Relaxed point defects in Sn2GeO6 (Pbcn)

Each is one defect in a periodic cell, named by the atoms that it adds and removes. Nearby atoms may have rearranged, and its site needn't be the most stable one. Unless it was free, the lattice is the bulk crystal's, which may come from another functional.

One Sn vacancy (Ge16O96Sn31, charge -3, atomic moments summing to 0.8 μB), loosely relaxed in r2SCAN:
143
Lattice="0 0 -10.171 9.1773 0 -5.0855 0 -16.8334 0" pbc="T T T"
Sn 6.943 -13.207 -14
Ge 6.878 -1.906 -13.969
O 5.636 -11.793 -13.167
O 5.763 -9.098 -13.173
O 5.678 -0.702 -13.17
O 5.839 -3.36 -13.126
O 5.816 -14.641 -12.994
O 5.614 -6.242 -13.03
O 8.161 -10.574 -12.4
O 7.928 -2.198 -12.406
O 8.139 -5.08 -12.263
O 7.926 -16.153 -12.221
O 7.851 -13.435 -12.207
O 7.997 -7.744 -12.246
Ge 6.878 -14.953 -11.42
Sn 4.588 -12.179 -11.443
Sn 6.883 -9.348 -11.438
Ge 4.59 -6.494 -11.444
Ge 9.176 -6.512 -11.441
Sn 6.901 -3.701 -11.423
Sn 4.589 -0.912 -11.442
O 1.255 -16.155 -10.674
O 1.326 -13.434 -10.681
O 5.678 -16.162 -10.599
O 5.825 -13.502 -10.58
O 1.181 -7.744 -10.639
O 5.762 -7.741 -10.642
O 1.039 -5.081 -10.621
O 5.63 -5.069 -10.611
O 1.017 -10.574 -10.488
O 5.61 -10.6 -10.487
O 1.251 -2.198 -10.478
O 5.866 -2.178 -10.462
O 3.361 -14.642 -9.893
O 8.147 -6.253 -9.859
O 3.565 -6.242 -9.857
O 7.918 -14.658 -9.836
O 3.339 -3.361 -9.758
O 3.54 -11.794 -9.719
O 8.139 -11.747 -9.743
O 3.415 -9.099 -9.713
O 8.002 -9.088 -9.706
O 7.92 -3.368 -9.702
O 3.504 -0.705 -9.713
O 8.079 -0.691 -9.744
Sn 4.572 -15.912 -8.884
Sn 2.232 -13.21 -8.889
Sn 6.882 -13.112 -8.907
Ge 4.572 -10.361 -8.908
Ge 0.001 -10.332 -8.902
Sn 2.301 -7.508 -8.902
Sn 6.873 -7.509 -8.903
Sn 0 -4.703 -8.899
Sn 4.591 -4.669 -8.893
Ge 2.302 -1.906 -8.916
Ge 6.936 -1.867 -8.882
O 1.203 -0.718 -8.154
O 1.044 -11.741 -8.08
O 5.637 -11.741 -8.07
O 1.178 -9.082 -8.091
O 5.754 -9.091 -8.101
O 1.295 -3.415 -8.094
O 5.879 -3.356 -8.077
O 5.716 -0.68 -8.084
O 5.861 -14.658 -7.92
O 1.023 -6.262 -7.939
O 5.618 -6.238 -7.942
O 1.248 -14.601 -7.832
O 3.564 -10.576 -7.315
O 8.153 -10.58 -7.318
O 3.38 -2.233 -7.342
O 7.935 -2.125 -7.276
O 3.477 -16.178 -7.163
O 8.053 -16.146 -7.172
O 3.374 -13.468 -7.2
O 7.907 -13.435 -7.222
O 3.415 -7.735 -7.16
O 8 -7.74 -7.168
O 3.55 -5.067 -7.181
O 8.144 -5.077 -7.182
Sn 0.008 -0.759 -6.552
Ge 2.272 -14.919 -6.387
Sn 0.01 -12.164 -6.374
Sn 4.587 -12.141 -6.358
Sn 2.297 -9.336 -6.351
Sn 6.88 -9.337 -6.364
Ge 4.59 -6.492 -6.358
Sn 2.275 -3.691 -6.352
Sn 6.904 -3.689 -6.362
Sn 4.59 -0.924 -6.357
Ge 6.905 -14.917 -6.329
Sn 9.167 -12.164 -6.343
Sn 9.174 -0.754 -6.16
O 5.701 -16.178 -5.552
O 5.764 -7.735 -5.555
O 1.122 -16.147 -5.543
O 5.799 -13.467 -5.517
O 1.269 -13.436 -5.494
O 1.178 -7.74 -5.546
O 1.034 -5.077 -5.531
O 5.629 -5.066 -5.535
O 1.025 -10.58 -5.399
O 5.613 -10.576 -5.4
O 5.799 -2.233 -5.371
O 1.245 -2.127 -5.437
O 7.926 -14.597 -4.883
O 3.315 -14.659 -4.796
O 8.155 -6.262 -4.774
O 3.561 -6.239 -4.773
O 3.539 -11.74 -4.644
O 8.134 -11.739 -4.637
O 3.423 -9.091 -4.614
O 8 -9.082 -4.625
O 3.299 -3.356 -4.637
O 7.883 -3.415 -4.62
O 3.463 -0.68 -4.63
O 7.976 -0.718 -4.559
Sn -0.001 -15.968 -3.813
Sn 4.606 -15.912 -3.831
Sn 2.295 -13.112 -3.809
Ge 4.605 -10.36 -3.806
Ge 0 -10.342 -3.816
Sn 2.306 -7.508 -3.811
Sn 6.877 -7.509 -3.813
Sn 0 -4.7 -3.813
Sn 4.588 -4.669 -3.822
Ge 2.244 -1.866 -3.83
O 1.039 -11.747 -2.973
O 1.176 -9.088 -3.009
O 1.258 -3.368 -3.011
O 1.099 -0.691 -2.972
O 1.258 -14.656 -2.881
O 1.031 -6.253 -2.854
O 3.313 -2.179 -2.251
O 3.567 -10.6 -2.227
O 3.502 -16.162 -2.117
O 3.352 -13.503 -2.136
O 3.417 -7.741 -2.073
O 3.549 -5.069 -2.104
Ge 2.297 -14.955 -1.296
Sn 2.295 -9.348 -1.277
Ge 0.002 -6.512 -1.271
Sn 2.277 -3.701 -1.289

One interstitial O atom (Ge16O97Sn32, charge -2), loosely relaxed in r2SCAN:
145
Lattice="0 0 -10.171 9.1773 0 -5.0855 0 -16.8334 0" pbc="T T T"
Ge 9.165 -10.34 -13.991
Sn 9.167 -4.698 -14.005
O 5.725 -9.076 -13.174
O 5.851 -3.349 -13.17
O 5.699 -0.682 -13.179
O 5.604 -11.777 -13.149
O 5.619 -6.25 -13.06
O 5.851 -14.677 -12.996
O 8.139 -10.59 -12.403
O 7.914 -2.173 -12.41
O 7.926 -13.498 -12.283
O 7.984 -7.733 -12.299
O 8.143 -5.056 -12.284
O 8.049 -16.155 -12.243
Sn 6.865 -9.323 -11.473
Ge 4.582 -6.525 -11.473
Ge 9.157 -6.525 -11.466
Sn 6.882 -3.72 -11.454
Ge 6.883 -14.898 -11.405
Sn 4.581 -12.168 -11.44
Sn 9.155 -12.151 -11.431
Sn 4.578 -0.898 -11.441
Sn 9.172 -0.894 -11.433
O 1.142 -7.748 -10.671
O 1.114 -16.158 -10.64
O 5.704 -16.157 -10.616
O 1.223 -13.466 -10.637
O 5.892 -13.465 -10.609
O 5.761 -7.726 -10.644
O 1.021 -5.072 -10.635
O 5.606 -5.055 -10.65
O 0.98 -10.617 -10.456
O 5.571 -10.565 -10.542
O 1.263 -2.19 -10.486
O 5.847 -2.174 -10.489
O 3.267 -11.594 -10
O 3.333 -14.613 -9.874
O 3.536 -6.215 -9.897
O 8.128 -6.236 -9.887
O 7.886 -14.627 -9.837
O 8.024 -9.064 -9.767
O 3.386 -9.036 -9.766
O 8.12 -11.713 -9.712
O 3.329 -3.342 -9.746
O 7.912 -3.344 -9.741
O 3.457 -0.666 -9.705
O 8.049 -0.671 -9.705
Ge 4.483 -10.344 -8.998
Sn 0.007 -15.91 -8.893
Sn 4.583 -15.886 -8.895
Sn 9.148 -15.872 -8.881
Sn 2.315 -13.038 -8.928
Sn 2.267 -7.493 -8.944
Sn 6.882 -7.535 -8.906
Sn 4.587 -4.694 -8.925
Sn 9.17 -4.695 -8.919
Ge 2.29 -1.902 -8.906
Ge 6.876 -1.894 -8.905
Sn 6.85 -13.002 -8.772
O 5.037 -12.099 -8.525
O 5.773 -9.193 -8.169
O 1.163 -9.079 -8.11
O 1.262 -3.357 -8.09
O 5.844 -3.352 -8.089
O 1.118 -0.682 -8.092
O 5.686 -0.686 -8.101
O 1.273 -14.644 -7.962
O 1.044 -11.744 -8.032
O 1.026 -6.228 -7.955
O 5.61 -6.247 -7.978
O 5.854 -14.664 -7.902
O 8.105 -13.777 -7.267
O 3.582 -10.567 -7.347
O 8.558 -10.237 -7.271
O 3.32 -2.183 -7.329
O 7.914 -2.199 -7.332
O 8.019 -16.271 -7.171
O 3.46 -16.157 -7.17
O 3.285 -13.456 -7.158
O 3.408 -7.727 -7.218
O 7.953 -7.719 -7.178
O 3.565 -5.058 -7.205
O 8.137 -5.059 -7.206
O 6.792 -11.718 -7.003
Ge 2.284 -14.895 -6.371
Sn 4.755 -12.137 -6.44
Sn 9.006 -12.137 -6.418
Sn 6.879 -9.527 -6.437
Sn 2.309 -9.33 -6.389
Ge 4.6 -6.534 -6.394
Ge 9.143 -6.529 -6.39
Sn 2.291 -3.734 -6.37
Sn 6.879 -3.726 -6.373
Sn 4.576 -0.914 -6.36
Ge 6.9 -14.982 -6.348
O 5.758 -7.775 -5.628
O 1.18 -7.723 -5.586
O 5.634 -5.078 -5.553
O 5.714 -16.216 -5.534
O 1.106 -16.149 -5.55
O 5.794 -13.62 -5.465
O 1.213 -13.505 -5.51
O 1.025 -5.066 -5.546
O 1.046 -10.595 -5.424
O 1.259 -2.182 -5.405
O 5.844 -2.191 -5.401
O 5.539 -10.525 -5.316
O 3.307 -14.678 -4.788
O 7.898 -14.692 -4.76
O 3.562 -6.219 -4.82
O 8.134 -6.247 -4.796
O 3.57 -11.789 -4.717
O 7.962 -9.14 -4.653
O 3.417 -9.05 -4.673
O 3.324 -3.352 -4.655
O 7.911 -3.35 -4.655
O 8.156 -11.817 -4.586
O 3.462 -0.684 -4.624
O 8.069 -0.691 -4.617
Ge 0.064 -10.28 -3.863
Sn 6.852 -7.554 -3.891
Sn 4.577 -15.905 -3.813
Sn 2.314 -13.092 -3.841
Sn 6.852 -13.126 -3.806
Ge 4.53 -10.322 -3.822
Sn 2.322 -7.474 -3.839
Sn 4.601 -4.691 -3.841
Ge 2.284 -1.899 -3.82
Ge 6.88 -1.896 -3.82
O 1.286 -9.054 -3.104
O 1.012 -11.803 -3.011
O 1.257 -3.352 -2.998
O 1.108 -0.684 -3.019
O 1.327 -14.699 -2.887
O 1.024 -6.23 -2.873
O 3.518 -10.605 -2.292
O 3.32 -2.18 -2.239
O 3.466 -16.16 -2.068
O 3.346 -13.509 -2.132
O 3.403 -7.736 -2.084
O 3.55 -5.07 -2.138
Ge 2.267 -14.888 -1.274
Sn 2.227 -9.391 -1.299
Sn 2.295 -3.739 -1.287
Sn 0.007 -0.928 -1.277

One interstitial O atom (Ge16O97Sn32, charge -1, atomic moments summing to 0.9 μB), loosely relaxed in r2SCAN:
145
Lattice="0 0 -10.171 9.1773 0 -5.0855 0 -16.8334 0" pbc="T T T"
Ge 9.16 -10.328 -14.006
Sn 9.169 -4.692 -14.003
O 5.61 -11.773 -13.151
O 5.734 -9.071 -13.17
O 5.851 -3.349 -13.169
O 5.709 -0.682 -13.179
O 5.617 -6.247 -13.051
O 5.861 -14.669 -13.011
O 8.133 -10.601 -12.422
O 7.915 -2.18 -12.414
O 7.936 -13.496 -12.289
O 7.991 -7.738 -12.288
O 8.14 -5.062 -12.286
O 8.06 -16.159 -12.246
Sn 6.874 -9.323 -11.469
Ge 4.582 -6.519 -11.468
Ge 9.158 -6.516 -11.463
Sn 6.881 -3.726 -11.454
Ge 6.89 -14.915 -11.426
Sn 4.587 -12.163 -11.449
Sn 9.166 -12.149 -11.439
Sn 4.585 -0.912 -11.443
Sn 9.175 -0.913 -11.441
O 1.145 -7.743 -10.662
O 1.13 -16.168 -10.636
O 5.713 -16.16 -10.627
O 1.257 -13.507 -10.611
O 5.896 -13.474 -10.628
O 5.76 -7.729 -10.647
O 1.019 -5.072 -10.633
O 5.609 -5.061 -10.641
O 1.02 -10.598 -10.461
O 5.574 -10.562 -10.531
O 1.265 -2.187 -10.486
O 5.853 -2.178 -10.487
O 3.299 -11.641 -9.958
O 3.354 -14.628 -9.867
O 3.539 -6.221 -9.892
O 8.131 -6.235 -9.885
O 7.902 -14.641 -9.844
O 3.385 -9.032 -9.762
O 8.131 -11.736 -9.715
O 8.006 -9.084 -9.741
O 3.33 -3.344 -9.746
O 7.915 -3.346 -9.742
O 3.469 -0.67 -9.707
O 8.056 -0.676 -9.709
Ge 4.492 -10.296 -8.992
Sn 0.01 -15.918 -8.898
Sn 4.6 -15.906 -8.896
Sn 9.169 -15.899 -8.893
Sn 2.317 -13.077 -8.907
Sn 2.264 -7.484 -8.932
Sn 6.879 -7.515 -8.911
Sn 4.587 -4.691 -8.921
Sn 9.172 -4.692 -8.915
Ge 2.295 -1.905 -8.908
Ge 6.883 -1.902 -8.906
Sn 6.868 -13.055 -8.829
O 5.011 -12.096 -8.578
O 5.748 -9.146 -8.159
O 1.019 -11.769 -8.07
O 1.167 -9.089 -8.112
O 1.263 -3.354 -8.087
O 5.847 -3.351 -8.087
O 1.122 -0.682 -8.092
O 5.704 -0.681 -8.097
O 1.28 -14.659 -7.953
O 1.022 -6.228 -7.951
O 5.608 -6.245 -7.967
O 5.866 -14.655 -7.91
O 3.579 -10.572 -7.346
O 8.434 -10.398 -7.258
O 3.325 -2.183 -7.329
O 7.915 -2.192 -7.33
O 3.472 -16.157 -7.17
O 8.048 -16.212 -7.167
O 8.049 -13.631 -7.213
O 3.291 -13.467 -7.15
O 6.49 -11.642 -7.249
O 3.402 -7.732 -7.206
O 7.964 -7.744 -7.182
O 3.557 -5.065 -7.206
O 8.13 -5.07 -7.208
Ge 2.286 -14.923 -6.364
Sn 4.661 -12.139 -6.387
Sn 6.851 -9.458 -6.419
Sn 2.297 -9.326 -6.383
Ge 4.59 -6.524 -6.387
Ge 9.143 -6.527 -6.384
Sn 2.292 -3.734 -6.37
Sn 6.879 -3.729 -6.371
Sn 4.584 -0.917 -6.361
Ge 6.904 -14.953 -6.343
O 1.115 -16.164 -5.551
O 5.751 -7.764 -5.608
O 1.168 -7.731 -5.579
O 5.72 -16.194 -5.543
O 5.816 -13.571 -5.481
O 1.226 -13.508 -5.517
O 1.026 -5.069 -5.542
O 5.626 -5.076 -5.549
O 1.032 -10.592 -5.421
O 1.264 -2.184 -5.402
O 5.848 -2.188 -5.401
O 5.557 -10.537 -5.309
O 3.314 -14.682 -4.785
O 7.915 -14.675 -4.762
O 3.556 -6.226 -4.811
O 8.132 -6.242 -4.797
O 3.552 -11.776 -4.684
O 8.126 -11.78 -4.674
O 3.398 -9.065 -4.653
O 7.97 -9.118 -4.655
O 3.326 -3.352 -4.656
O 7.913 -3.349 -4.657
O 3.47 -0.683 -4.625
O 8.067 -0.685 -4.622
Sn 6.86 -7.535 -3.872
Sn 4.595 -15.914 -3.818
Sn 2.315 -13.114 -3.838
Sn 6.873 -13.11 -3.812
Ge 0.038 -10.3 -3.845
Ge 4.545 -10.308 -3.807
Sn 2.3 -7.48 -3.841
Sn 4.597 -4.691 -3.836
Ge 2.293 -1.905 -3.821
Ge 6.883 -1.902 -3.823
O 1.222 -9.061 -3.07
O 1.053 -11.786 -3.015
O 1.259 -3.352 -2.996
O 1.117 -0.683 -3.015
O 1.3 -14.682 -2.865
O 1.017 -6.237 -2.869
O 3.531 -10.594 -2.271
O 3.324 -2.184 -2.241
O 3.476 -16.166 -2.077
O 3.343 -13.51 -2.122
O 3.399 -7.734 -2.094
O 3.549 -5.072 -2.131
Ge 2.296 -14.923 -1.274
Sn 0.005 -12.159 -1.297
Sn 2.249 -9.349 -1.304
Sn 2.293 -3.739 -1.284
Sn 0.005 -0.925 -1.277

One interstitial Ge atom (Ge17O96Sn32, charge +4), loosely relaxed in r2SCAN:
145
Lattice="0 0 -10.171 9.1773 0 -5.0855 0 -16.8334 0" pbc="T T T"
Sn 8.944 -15.88 -14.003
Ge 9.173 -10.263 -13.998
Sn 9.172 -4.729 -13.994
O 5.629 -11.719 -13.171
O 5.774 -9.058 -13.176
O 5.841 -3.32 -13.165
O 5.737 -0.639 -13.171
O 5.885 -14.632 -13.086
O 5.647 -6.221 -13.013
O 8.129 -10.588 -12.427
O 7.92 -2.135 -12.413
O 7.997 -13.525 -12.327
O 8.02 -7.732 -12.267
O 8.155 -5.069 -12.282
O 8.063 -16.157 -12.22
Ge 6.875 -14.846 -11.537
Sn 4.64 -12.058 -11.452
Sn 6.899 -9.292 -11.452
Ge 4.606 -6.536 -11.454
Sn 6.884 -3.762 -11.478
Sn 9.169 -12.079 -11.446
Sn 4.638 -0.91 -11.427
O 5.947 -13.436 -10.662
O 5.804 -16.128 -10.613
O 1.277 -13.431 -10.617
O 1.173 -7.744 -10.633
O 5.779 -7.739 -10.629
O 1.034 -5.079 -10.612
O 5.636 -5.073 -10.617
O 1.203 -16.121 -10.533
O 1.048 -10.586 -10.463
O 5.668 -10.572 -10.46
O 1.244 -2.255 -10.485
O 5.881 -2.197 -10.483
O 3.376 -14.574 -9.897
O 3.568 -6.263 -9.889
O 8.156 -6.229 -9.875
O 3.596 -11.715 -9.761
O 7.975 -3.348 -9.78
O 7.834 -14.851 -9.742
O 8.175 -11.78 -9.726
O 3.419 -9.069 -9.728
O 8.018 -9.082 -9.721
O 3.306 -3.473 -9.735
O 3.467 -0.894 -9.701
O 7.976 -0.605 -9.608
Ge 6.604 -16.161 -8.965
Sn 2.741 -16.13 -8.865
Sn 2.313 -12.955 -8.923
Sn 6.864 -13.012 -8.897
Ge 4.597 -10.247 -8.913
Sn 2.293 -7.494 -8.908
Sn 6.904 -7.492 -8.903
Sn 4.605 -4.775 -8.901
Ge 2.279 -2.166 -8.918
Ge 6.906 -2.124 -8.887
O 5.795 -0.738 -8.173
O 1.203 -0.641 -8.18
O 1.007 -11.754 -8.067
O 5.584 -11.757 -8.077
O 1.173 -9.08 -8.09
O 5.774 -9.076 -8.09
O 5.856 -3.411 -8.055
O 1.341 -14.78 -8.034
O 5.887 -14.779 -8.009
O 1.216 -3.363 -8.005
O 5.638 -6.256 -7.915
O 1.042 -6.232 -7.934
O 3.533 -10.575 -7.36
O 8.009 -16.144 -7.307
O 8.127 -10.584 -7.345
O 3.33 -2.173 -7.325
O 7.945 -2.24 -7.321
O 7.89 -13.455 -7.201
O 3.259 -13.433 -7.163
O 3.417 -7.74 -7.18
O 8.021 -7.742 -7.179
O 3.566 -5.07 -7.187
O 8.158 -5.074 -7.201
O 3.442 -16.104 -7.032
Ge 6.828 -14.829 -6.351
Sn 4.568 -12.061 -6.367
Sn 9.168 -12.09 -6.364
Sn 2.292 -9.3 -6.36
Sn 6.891 -9.302 -6.36
Ge 0.011 -6.519 -6.36
Ge 4.586 -6.533 -6.354
Sn 0.019 -0.929 -6.367
Sn 4.611 -0.898 -6.385
Sn 2.325 -3.758 -6.32
Sn 6.899 -3.784 -6.323
Ge 2.31 -14.812 -6.245
O 1.13 -16.146 -5.583
O 5.719 -16.134 -5.573
O 5.801 -13.455 -5.554
O 1.186 -13.504 -5.473
O 1.176 -7.734 -5.543
O 5.762 -7.74 -5.542
O 1.044 -5.064 -5.525
O 5.623 -5.078 -5.518
O 1.05 -10.593 -5.381
O 5.634 -10.573 -5.392
O 5.875 -2.153 -5.432
O 1.283 -2.131 -5.382
O 7.898 -14.563 -4.843
O 3.552 -6.219 -4.792
O 8.13 -6.221 -4.808
O 3.301 -14.608 -4.697
O 3.562 -11.699 -4.666
O 8.147 -11.726 -4.659
O 8.043 -0.66 -4.672
O 3.421 -9.057 -4.641
O 8.008 -9.064 -4.634
O 3.368 -3.32 -4.64
O 7.926 -3.328 -4.625
O 3.486 -0.652 -4.622
Sn 0.28 -15.89 -3.792
Sn 4.592 -15.914 -3.817
Sn 2.317 -12.964 -3.807
Sn 6.869 -13.007 -3.843
Ge 0.01 -10.266 -3.809
Ge 4.6 -10.241 -3.825
Sn 2.304 -7.484 -3.818
Sn 6.89 -7.482 -3.822
Sn 0.026 -4.719 -3.814
Sn 4.603 -4.711 -3.817
Ge 2.361 -1.928 -3.803
Ge 6.858 -1.927 -3.825
O 1.033 -11.712 -2.968
O 1.182 -9.064 -3.006
O 1.278 -3.326 -3.01
O 1.177 -0.664 -2.956
O 1.293 -14.537 -2.804
O 1.064 -6.219 -2.834
O 3.566 -10.57 -2.26
O 3.34 -2.159 -2.202
O 3.389 -13.411 -2.123
O 3.43 -7.743 -2.096
O 3.578 -5.082 -2.119
O 3.518 -16.108 -2.026
Ge 2.373 -14.77 -1.314
Sn 2.297 -9.312 -1.281
Ge 0.01 -6.526 -1.277
Sn 2.3 -3.791 -1.316
Sn 0.012 -0.989 -1.276

One interstitial Ge atom (Ge17O96Sn32, charge +2), loosely relaxed in r2SCAN:
145
Lattice="0 0 -10.171 9.1773 0 -5.0855 0 -16.8334 0" pbc="T T T"
Ge 9.17 -10.266 -13.992
O 5.62 -11.728 -13.154
O 5.767 -9.064 -13.171
O 5.834 -3.345 -13.175
O 5.725 -0.65 -13.148
O 5.854 -14.611 -13.042
O 5.637 -6.231 -13.008
O 8.13 -10.579 -12.419
O 7.89 -2.186 -12.398
O 7.969 -13.473 -12.281
O 8.01 -7.746 -12.259
O 8.151 -5.096 -12.284
O 8.07 -16.149 -12.244
Ge 6.908 -14.86 -11.54
Sn 6.868 -3.791 -11.49
Sn 4.606 -12.105 -11.436
Sn 6.885 -9.311 -11.444
Ge 4.59 -6.535 -11.448
Sn 4.588 -0.972 -11.446
O 1.074 -16.112 -10.705
O 5.922 -13.468 -10.622
O 1.235 -13.437 -10.607
O 1.167 -7.754 -10.629
O 5.761 -7.75 -10.628
O 1.033 -5.097 -10.607
O 5.619 -5.095 -10.607
O 5.771 -16.139 -10.46
O 1.033 -10.581 -10.469
O 5.647 -10.589 -10.462
O 1.252 -2.234 -10.489
O 5.856 -2.237 -10.479
O 3.322 -14.496 -9.924
O 3.542 -6.253 -9.884
O 8.15 -6.256 -9.873
O 7.939 -3.422 -9.77
O 7.905 -14.852 -9.741
O 8.173 -11.757 -9.73
O 3.565 -11.719 -9.738
O 3.414 -9.07 -9.718
O 8.006 -9.085 -9.712
O 3.322 -3.381 -9.721
O 3.4 -0.727 -9.744
O 8.007 -0.695 -9.624
Ge 6.884 -16.221 -8.901
Sn 0.011 -15.904 -8.919
Sn 4.131 -15.909 -8.867
Sn 2.263 -12.992 -8.906
Sn 6.885 -13.008 -8.901
Ge 4.582 -10.273 -8.91
Sn 2.288 -7.499 -8.904
Sn 6.884 -7.499 -8.901
Sn 0.004 -4.715 -8.903
Sn 4.567 -4.748 -8.903
Ge 6.885 -2.174 -8.901
Ge 2.257 -1.987 -8.904
O 5.761 -0.695 -8.178
O 5.864 -14.853 -8.059
O 5.596 -11.758 -8.072
O 1.03 -11.702 -8.052
O 1.169 -9.069 -8.086
O 5.762 -9.085 -8.09
O 1.132 -0.681 -8.139
O 1.329 -14.645 -7.988
O 1.234 -3.355 -8.046
O 5.829 -3.422 -8.031
O 5.618 -6.256 -7.928
O 1.039 -6.24 -7.933
O 7.999 -16.14 -7.342
O 3.544 -10.577 -7.338
O 8.122 -10.589 -7.339
O 3.333 -2.183 -7.331
O 7.912 -2.238 -7.322
O 3.367 -13.476 -7.213
O 7.847 -13.468 -7.179
O 8.007 -7.75 -7.174
O 3.416 -7.747 -7.175
O 3.551 -5.09 -7.185
O 8.15 -5.095 -7.195
O 3.418 -16.175 -7.054
Ge 2.295 -14.83 -6.357
Sn 0.008 -12.077 -6.358
Sn 4.583 -12.077 -6.358
Sn 9.163 -12.106 -6.365
Sn 2.296 -9.31 -6.358
Sn 6.883 -9.311 -6.358
Ge 0.008 -6.532 -6.36
Ge 4.584 -6.532 -6.356
Sn 2.295 -3.757 -6.358
Sn 0.022 -0.951 -6.416
Ge 6.86 -14.861 -6.262
Sn 6.901 -3.791 -6.311
Sn 4.568 -0.95 -6.299
O 1.173 -16.174 -5.661
O 5.698 -16.149 -5.558
O 1.224 -13.475 -5.503
O 5.8 -13.473 -5.521
O 1.176 -7.747 -5.541
O 5.759 -7.746 -5.542
O 1.041 -5.09 -5.531
O 5.617 -5.096 -5.517
O 1.048 -10.576 -5.378
O 5.639 -10.579 -5.382
O 1.258 -2.184 -5.385
O 5.878 -2.186 -5.403
O 7.915 -14.611 -4.76
O 3.552 -6.24 -4.783
O 8.131 -6.231 -4.793
O 3.263 -14.644 -4.728
O 3.562 -11.702 -4.664
O 3.357 -3.355 -4.669
O 8.043 -0.65 -4.654
O 8.148 -11.728 -4.648
O 3.422 -9.069 -4.63
O 8.002 -9.064 -4.631
O 7.935 -3.345 -4.626
O 3.459 -0.682 -4.576
Sn 0.461 -15.909 -3.847
Sn 4.58 -15.904 -3.797
Sn 2.328 -12.992 -3.81
Sn 6.885 -13.029 -3.815
Ge 0.009 -10.273 -3.806
Ge 4.599 -10.266 -3.809
Sn 2.303 -7.499 -3.812
Sn 6.884 -7.487 -3.815
Sn 0.025 -4.748 -3.813
Sn 4.587 -4.715 -3.813
Ge 2.334 -1.987 -3.812
Ge 6.884 -1.907 -3.815
O 1.027 -11.719 -2.977
O 1.177 -9.07 -2.998
O 1.27 -3.382 -2.995
O 1.191 -0.727 -2.971
O 1.27 -14.496 -2.792
O 1.049 -6.253 -2.832
O 3.558 -10.581 -2.246
O 3.339 -2.234 -2.227
O 3.356 -13.437 -2.108
O 3.425 -7.754 -2.087
O 3.559 -5.097 -2.109
O 3.517 -16.111 -2.01
Ge 2.296 -14.846 -1.272
Sn 2.296 -9.325 -1.273
Ge 0.001 -6.535 -1.268
Sn 2.296 -3.782 -1.272
Sn 0.003 -0.972 -1.27
